Relaxed structures from a DFT study of these cases:
- an inhibitor layer of acetic acid (bound by AcOH → C2H3O2* + ½ H2) on bare Cu(111)
- a full inhibitor layer of acetic acid (bound by AcOH → C2H3O2* + ½ H2) on bare Cu(111)

They can include metastable forms and reference structures, such as a clean host or a free molecule. Learned potentials proposed many of the starting structures, and made any amorphous part.

A slab (Cu108), relaxed in r2SCAN+rVV10 with the first 54 atoms held:
108
Lattice="13.0813 0 0 -6.5407 11.3288 0 0 0 22.5" pbc="T T F"
Cu 2.907 0 6
Cu 7.267 0 6
Cu 11.628 0 6
Cu 0.727 1.259 6
Cu 5.087 1.259 6
Cu 9.448 1.259 6
Cu -1.454 2.518 6
Cu 2.907 2.518 6
Cu 7.267 2.518 6
Cu 0.727 3.776 6
Cu 5.087 3.776 6
Cu 9.448 3.776 6
Cu -1.454 5.035 6
Cu 2.907 5.035 6
Cu 7.267 5.035 6
Cu -3.634 6.294 6
Cu 0.727 6.294 6
Cu 5.087 6.294 6
Cu -1.454 7.553 6
Cu 2.907 7.553 6
Cu 7.267 7.553 6
Cu -3.634 8.811 6
Cu 0.727 8.811 6
Cu 5.087 8.811 6
Cu -5.814 10.07 6
Cu -1.453 10.07 6
Cu 2.907 10.07 6
Cu 1.454 0 8.056
Cu 5.814 0 8.056
Cu 10.174 0 8.056
Cu -0.727 1.259 8.056
Cu 3.634 1.259 8.056
Cu 7.994 1.259 8.056
Cu 1.454 2.518 8.056
Cu 5.814 2.518 8.056
Cu 10.174 2.518 8.056
Cu -0.727 3.776 8.056
Cu 3.634 3.776 8.056
Cu 7.994 3.776 8.056
Cu -2.907 5.035 8.056
Cu 1.454 5.035 8.056
Cu 5.814 5.035 8.056
Cu -0.727 6.294 8.056
Cu 3.634 6.294 8.056
Cu 7.994 6.294 8.056
Cu -2.907 7.553 8.056
Cu 1.454 7.553 8.056
Cu 5.814 7.553 8.056
Cu -5.087 8.811 8.056
Cu -0.727 8.811 8.056
Cu 3.634 8.811 8.056
Cu -2.907 10.07 8.056
Cu 1.454 10.07 8.056
Cu 5.814 10.07 8.056
Cu 2.172 1.246 10.1
Cu 6.532 1.246 10.1
Cu 10.893 1.245 10.1
Cu -0.008 2.504 10.099
Cu 4.353 2.505 10.1
Cu 8.713 2.504 10.1
Cu 2.173 3.763 10.099
Cu 6.533 3.763 10.1
Cu 10.894 3.763 10.099
Cu -0.008 5.021 10.099
Cu 4.353 5.022 10.099
Cu 8.714 5.022 10.1
Cu -2.188 6.28 10.099
Cu 2.173 6.281 10.098
Cu 6.534 6.281 10.1
Cu -0.008 7.54 10.098
Cu 4.354 7.539 10.098
Cu 8.714 7.539 10.1
Cu -2.188 8.798 10.1
Cu 2.173 8.799 10.098
Cu 6.533 8.798 10.099
Cu -4.368 10.057 10.1
Cu -0.008 10.057 10.099
Cu 4.353 10.057 10.099
Cu -2.188 11.316 10.1
Cu 2.172 11.316 10.099
Cu 6.533 11.315 10.1
Cu 0.715 1.239 12.138
Cu 5.075 1.239 12.139
Cu 9.436 1.239 12.138
Cu 2.895 2.498 12.138
Cu 7.256 2.498 12.139
Cu 11.616 2.497 12.138
Cu 0.715 3.756 12.137
Cu 5.076 3.757 12.138
Cu 9.436 3.756 12.138
Cu -1.465 5.015 12.138
Cu 2.896 5.015 12.136
Cu 7.256 5.015 12.139
Cu 0.716 6.275 12.131
Cu 5.076 6.274 12.137
Cu 9.437 6.274 12.138
Cu -1.465 7.533 12.137
Cu 2.895 7.532 12.131
Cu 7.256 7.533 12.138
Cu -3.645 8.792 12.139
Cu 0.715 8.792 12.136
Cu 5.076 8.791 12.138
Cu -1.465 10.051 12.138
Cu 2.895 10.05 12.137
Cu 7.256 10.05 12.138
Cu -3.645 11.309 12.139
Cu 0.715 11.309 12.138
Cu 5.075 11.309 12.138

A slab (C18Cu108H27O18), relaxed in r2SCAN+rVV10 with the first 54 atoms held:
171
Lattice="13.0813 0 0 -6.5407 11.3288 0 0 0 22.5" pbc="T T F"
Cu 2.907 0 6
Cu 7.267 0 6
Cu 11.628 0 6
Cu 0.727 1.259 6
Cu 5.087 1.259 6
Cu 9.448 1.259 6
Cu -1.454 2.518 6
Cu 2.907 2.518 6
Cu 7.267 2.518 6
Cu 0.727 3.776 6
Cu 5.087 3.776 6
Cu 9.448 3.776 6
Cu -1.454 5.035 6
Cu 2.907 5.035 6
Cu 7.267 5.035 6
Cu -3.634 6.294 6
Cu 0.727 6.294 6
Cu 5.087 6.294 6
Cu -1.454 7.553 6
Cu 2.907 7.553 6
Cu 7.267 7.553 6
Cu -3.634 8.811 6
Cu 0.727 8.811 6
Cu 5.087 8.811 6
Cu -5.814 10.07 6
Cu -1.453 10.07 6
Cu 2.907 10.07 6
Cu 1.454 0 8.056
Cu 5.814 0 8.056
Cu 10.174 0 8.056
Cu -0.727 1.259 8.056
Cu 3.634 1.259 8.056
Cu 7.994 1.259 8.056
Cu 1.454 2.518 8.056
Cu 5.814 2.518 8.056
Cu 10.174 2.518 8.056
Cu -0.727 3.776 8.056
Cu 3.634 3.776 8.056
Cu 7.994 3.776 8.056
Cu -2.907 5.035 8.056
Cu 1.454 5.035 8.056
Cu 5.814 5.035 8.056
Cu -0.727 6.294 8.056
Cu 3.634 6.294 8.056
Cu 7.994 6.294 8.056
Cu -2.907 7.553 8.056
Cu 1.454 7.553 8.056
Cu 5.814 7.553 8.056
Cu -5.087 8.811 8.056
Cu -0.727 8.811 8.056
Cu 3.634 8.811 8.056
Cu -2.907 10.07 8.056
Cu 1.454 10.07 8.056
Cu 5.814 10.07 8.056
Cu 6.515 1.244 10.075
Cu 10.887 1.239 10.084
Cu 0.017 2.498 10.126
Cu 4.342 2.495 10.14
Cu 8.727 2.505 10.086
Cu 2.164 3.742 10.089
Cu 6.542 3.74 10.081
Cu 10.886 3.779 10.119
Cu -0.016 5.006 10.124
Cu 4.367 5.02 10.082
Cu 8.696 5.003 10.099
Cu -2.181 6.279 10.078
Cu 2.158 6.294 10.095
Cu 6.523 6.286 10.129
Cu -0.009 7.537 10.059
Cu 8.695 7.559 10.089
Cu -2.205 8.806 10.136
Cu 2.191 8.798 10.087
Cu 4.349 10.034 10.116
Cu -0.034 10.053 10.062
Cu -6.518 11.306 10.131
Cu -2.211 11.315 10.141
Cu 2.183 11.306 10.091
Cu 2.175 1.25 10.162
Cu 4.352 7.534 10.156
Cu 6.533 8.793 10.161
Cu -4.375 10.053 10.181
Cu 2.897 5.036 12.015
Cu 9.443 6.256 12.018
Cu 0.719 8.819 12.02
Cu 0.709 11.28 12.029
Cu 11.601 0.004 12.074
Cu 9.48 1.235 12.125
Cu 7.3 2.434 12.076
Cu 11.614 2.49 12.076
Cu 5.119 3.754 12.094
Cu 7.272 4.977 12.116
Cu 0.707 6.296 12.111
Cu -1.447 7.53 12.079
Cu 5.11 1.249 12.168
Cu 0.682 1.262 12.215
Cu 2.924 2.554 12.197
Cu 0.703 3.781 12.175
Cu 9.447 3.768 12.183
Cu -1.507 4.992 12.184
Cu 5.023 6.284 12.187
Cu 2.846 7.529 12.17
Cu 7.271 7.481 12.175
Cu -3.622 8.759 12.2
Cu 5.054 8.81 12.18
Cu -1.438 10.048 12.162
Cu 7.232 10.036 12.234
Cu 2.874 10.067 12.169
Cu -3.65 11.324 12.194
O 8.362 1.629 13.821
O 6.271 4.197 13.796
O -0.347 7.142 13.778
O 1.144 4.335 14.046
O 2.782 0.16 14.129
O 5.446 1.132 14.105
O 3.1 3.236 14.098
O 7.707 7.01 14.083
O 2.502 7.652 14.11
O -3.458 8.183 14.106
O 5.046 8.925 14.135
O 2.34 9.896 14.074
O -1.033 10.212 14.076
O 0.841 1.292 14.174
O 9.237 3.654 14.187
O -1.58 5.321 14.173
O 4.958 5.966 14.18
O 7.088 9.83 14.208
C 8.745 2.581 14.593
C 2.199 3.949 14.625
C 5.677 5.03 14.578
C -0.9 6.289 14.566
C 5.497 0.004 14.664
C 1.821 0.717 14.725
C 8.739 7.471 14.655
C 2.384 8.777 14.664
C 6.054 9.36 14.75
C 2.405 4.429 16.035
C 5.896 4.807 16.042
H 2.699 5.481 15.97
C -0.685 6.525 16.028
C 8.581 2.335 16.062
H 9.413 6.096 16.099
C 8.943 7.084 16.095
C 1.888 0.727 16.228
H 6.968 4.862 16.238
H 0.389 6.514 16.217
C 2.235 8.805 16.162
C -0.943 11.297 16.165
H 9.084 1.4 16.319
H 7.519 2.2 16.271
H 5.568 3.797 16.293
H -1.053 7.522 16.277
C 5.991 9.346 16.255
H 1.17 8.882 16.393
H 0.1 11.115 16.433
H 2.647 1.453 16.527
H 3.191 3.868 16.534
H 5.277 0.913 16.599
H 8.984 3.157 16.648
H 1.472 4.364 16.592
H 5.364 5.543 16.639
H -1.182 5.768 16.63
H 7.987 7.009 16.608
H -3.482 7.791 16.598
H 2.63 7.895 16.609
H 5.396 8.501 16.598
H 2.734 9.682 16.572
H 5.501 10.267 16.583
H -1.544 10.474 16.553
H -4.334 11.077 16.583
H 0.931 1.007 16.663
H 6.989 9.322 16.687
